Relaxed crystal structures

WCoNi2 (I4/mmm), relaxed in r2SCAN:
{"group": "I4/mmm", "cell": {"a": 3.532, "c": 7.427}, "sites": [["W", "2a", 0, 0, 0], ["Co", "2b", 0, 0, 0.5], ["Ni", "4d", 0, 0.5, 0.25]]}

TaCoNi2 (I4/mmm), relaxed in r2SCAN:
{"group": "I4/mmm", "cell": {"a": 3.59, "c": 7.488}, "sites": [["Ta", "2a", 0, 0, 0], ["Co", "2b", 0, 0, 0.5], ["Ni", "4d", 0, 0.5, 0.25]]}

Fe2Co4ZnAl (P4/mmm), relaxed in r2SCAN:
{"group": "P4/mmm", "cell": {"a": 4.016, "c": 5.641}, "sites": [["Al", "1a", 0, 0, 0], ["Zn", "1d", 0.5, 0.5, 0.5], ["Fe", "1c", 0.5, 0.5, 0], ["Fe", "1b", 0, 0, 0.5], ["Co", "4i", 0, 0.5, 0.2484]]}

Co2FeAl (P4/mmm), relaxed in r2SCAN:
{"group": "P4/mmm", "cell": {"a": 3.983, "c": 2.865}, "sites": [["Fe", "1a", 0, 0, 0], ["Al", "1c", 0.5, 0.5, 0], ["Co", "2e", 0, 0.5, 0.5]]}
